Relaxed structures: Im-3m Ta(110) on Pnma LaGaO3(001)

6 cells of Ta(110) on 1 of LaGaO3(001), with [1-1-1] along [100]; the film is strained by −3.7% and −3.8% in the plane and +4.0% along its normal. The learned potential PET-MAD placed the film on the substrate, for up to three pairs of terminations. DFT then relaxed up to 6 Å on each side of the interface, with the rest of the substrate held and the rest of the film rigid, and the same atoms of each slab alone.

The interface (Ga14La14O42Ta30), relaxed in r2SCAN+rVV10:
100
Lattice="5.4908 0 0 0 7.7711 0 0 0 43.2" pbc="T T F"
O 4.547 0.043 6.685
O 4.545 3.844 6.685
O 2.488 5.83 7.295
La 0.047 1.947 7.605
La 5.476 5.832 7.608
O 2.627 1.942 7.75
Ga 2.943 3.956 7.69
Ga 2.944 7.705 7.691
O 1.28 4.029 8.842
O 1.281 7.627 8.845
O 3.949 4.169 9.292
O 3.951 7.482 9.29
O 5.372 1.943 10.018
Ga 0.012 0.014 10.404
La 2.821 1.944 10.372
Ga 0.012 3.873 10.405
La 2.604 5.829 10.388
O 0.125 5.828 10.746
O 1.51 0.305 11.645
O 1.51 3.58 11.644
O 4.265 0.287 11.931
O 4.265 3.599 11.931
O 2.795 5.828 12.783
La 0.122 1.943 13.136
Ga 2.745 0 13.164
Ga 2.745 3.886 13.164
La 5.369 5.828 13.193
O 2.696 1.943 13.546
O 1.226 4.173 14.398
O 1.226 7.484 14.398
O 3.972 4.173 14.686
O 3.972 7.484 14.686
O 5.441 1.943 15.538
Ga 0 0 15.919
La 2.867 1.943 15.948
Ga 0 3.886 15.919
La 2.624 5.828 15.891
O 0.05 5.828 16.301
O 1.519 0.287 17.153
O 1.519 3.599 17.153
O 4.265 0.287 17.441
O 4.265 3.599 17.441
O 2.795 5.828 18.293
La 0.122 1.943 18.646
Ga 2.745 0 18.675
Ga 2.745 3.886 18.675
La 5.369 5.828 18.703
O 2.696 1.943 19.056
O 1.249 4.102 19.931
O 1.202 7.54 19.856
O 3.989 4.176 20.152
O 3.965 7.522 20.195
O 5.343 1.958 21.141
Ga 5.459 3.901 21.403
La 2.646 5.854 21.392
Ga 0 7.755 21.394
La 2.809 1.957 21.487
O 0.079 5.82 21.657
O 1.478 0.307 22.596
O 1.422 3.621 22.797
O 4.148 3.754 22.929
O 4.237 0.075 22.997
O 2.445 5.884 23.688
La 0.109 1.89 23.917
La 0.052 5.762 24.066
Ga 2.78 4.022 24.359
Ga 2.966 7.59 24.475
O 2.722 1.832 24.612
O 0.416 0.171 25.631
O 5.374 3.578 25.639
Ta 2.813 1.881 26.668
Ta 3.791 4.471 26.927
Ta 4.551 7.047 27.042
Ta 1.822 7.053 27.01
Ta 0.051 1.879 27.092
Ta 1.06 4.485 27.093
Ta 3.696 0.606 29.345
Ta 0.967 0.57 29.399
Ta 1.906 3.152 29.365
Ta 4.64 3.2 29.389
Ta 0.066 5.772 29.44
Ta 2.816 5.761 29.366
Ta 0.06 1.882 31.785
Ta 2.806 1.882 31.785
Ta 0.976 4.472 31.785
Ta 3.721 4.472 31.785
Ta 1.891 7.063 31.785
Ta 4.636 7.063 31.785
Ta 0.977 0.589 34.225
Ta 3.723 0.589 34.225
Ta 1.892 3.179 34.225
Ta 4.638 3.179 34.225
Ta 0.062 5.77 34.225
Ta 2.808 5.77 34.225
Ta 0.063 1.886 36.537
Ta 2.808 1.886 36.537
Ta 0.978 4.476 36.537
Ta 3.724 4.476 36.537
Ta 1.893 7.067 36.537
Ta 4.639 7.067 36.537

The strained slab of Im-3m Ta(110) alone (Ta30), relaxed in r2SCAN+rVV10:
30
Lattice="5.4908 0 0 0 7.7711 0 0 0 23.04" pbc="T T F"
Ta 0.036 1.904 6.795
Ta 2.782 1.903 6.795
Ta 0.951 4.494 6.795
Ta 3.697 4.494 6.795
Ta 1.867 7.084 6.795
Ta 4.612 7.084 6.795
Ta 0.951 0.608 9.142
Ta 3.696 0.608 9.142
Ta 1.866 3.199 9.142
Ta 4.612 3.199 9.142
Ta 0.036 5.789 9.142
Ta 2.781 5.789 9.142
Ta 0.036 1.903 11.521
Ta 2.781 1.903 11.521
Ta 0.951 4.494 11.521
Ta 3.696 4.494 11.521
Ta 1.866 7.084 11.521
Ta 4.612 7.084 11.521
Ta 0.953 0.611 13.961
Ta 3.698 0.611 13.961
Ta 1.868 3.201 13.961
Ta 4.613 3.201 13.961
Ta 0.038 5.791 13.961
Ta 2.783 5.791 13.961
Ta 0.038 1.907 16.273
Ta 2.784 1.907 16.273
Ta 0.954 4.498 16.273
Ta 3.699 4.498 16.273
Ta 1.869 7.088 16.273
Ta 4.614 7.088 16.273

The interface (Ga14La14O42Ta30), relaxed in r2SCAN+rVV10:
100
Lattice="5.4908 0 0 0 7.7711 0 0 0 43.2" pbc="T T F"
O 0.704 3.737 6.606
O 4.388 7.751 6.58
O 2.873 5.605 7.266
La 5.369 1.809 7.623
Ga 2.332 3.85 7.568
La 5.309 5.69 7.569
Ga 2.888 7.601 7.633
O 2.819 2.04 7.768
O 1.222 7.546 8.478
O 4.173 4.099 9.119
O 1.477 4.109 9.217
O 3.905 7.564 9.277
O 0.019 1.887 10.043
La 2.812 2.017 10.355
Ga 0.026 3.872 10.434
La 2.698 5.786 10.394
Ga 5.462 0.005 10.463
O 0.095 5.875 10.759
O 1.559 0.274 11.588
O 1.473 3.578 11.755
O 4.265 0.287 11.946
O 4.265 3.599 11.946
O 2.795 5.828 12.798
Ga 2.745 0 13.18
La 0.122 1.943 13.151
Ga 2.745 3.886 13.18
La 5.369 5.828 13.208
O 2.696 1.943 13.561
O 1.226 4.173 14.413
O 1.226 7.484 14.413
O 3.972 4.173 14.701
O 3.972 7.484 14.701
O 5.441 1.943 15.553
Ga 0 0 15.935
Ga 0 3.886 15.935
La 2.624 5.828 15.906
La 2.867 1.943 15.963
O 0.05 5.828 16.316
O 1.519 0.287 17.168
O 1.519 3.599 17.168
O 4.265 0.287 17.457
O 4.265 3.599 17.457
O 2.795 5.828 18.308
Ga 2.745 0 18.69
La 0.122 1.943 18.662
Ga 2.745 3.886 18.69
La 5.369 5.828 18.718
O 2.696 1.943 19.072
O 1.242 4.142 19.94
O 1.196 7.515 19.852
O 3.973 4.14 20.194
O 3.949 7.552 20.225
O 5.405 1.97 21.122
Ga 0.011 0.028 21.378
Ga 5.466 3.884 21.437
La 2.678 5.839 21.364
La 2.84 1.921 21.552
O 5.474 5.813 21.625
O 1.477 0.21 22.571
O 1.447 3.673 22.799
O 4.329 0.209 23.04
O 4.182 3.613 23.035
O 2.734 5.883 23.717
La 0.28 6.01 23.938
La 0.193 1.94 24.06
Ga 2.802 4.027 24.393
O 2.588 1.605 24.633
Ga 3.185 7.537 24.616
O 0.541 0.037 25.791
O 4.871 5.03 25.766
Ta 2.709 1.673 26.685
Ta 0.837 4.177 27.042
Ta 4.493 6.771 27.031
Ta 3.56 4.158 27.101
Ta 5.424 1.62 27.248
Ta 1.799 6.807 27.186
Ta 3.587 0.334 29.437
Ta 0.855 0.297 29.515
Ta 1.766 2.901 29.455
Ta 4.524 2.935 29.517
Ta 2.687 5.499 29.497
Ta 5.433 5.484 29.481
Ta 2.698 1.627 31.887
Ta 5.443 1.627 31.887
Ta 0.868 4.218 31.887
Ta 3.613 4.218 31.887
Ta 1.783 6.808 31.887
Ta 4.528 6.808 31.887
Ta 0.869 0.335 34.327
Ta 3.615 0.335 34.327
Ta 1.785 2.925 34.327
Ta 4.53 2.925 34.327
Ta 2.7 5.515 34.327
Ta 5.445 5.515 34.327
Ta 2.701 1.631 36.639
Ta 5.446 1.631 36.639
Ta 0.87 4.222 36.639
Ta 3.616 4.222 36.639
Ta 1.785 6.812 36.639
Ta 4.531 6.812 36.639
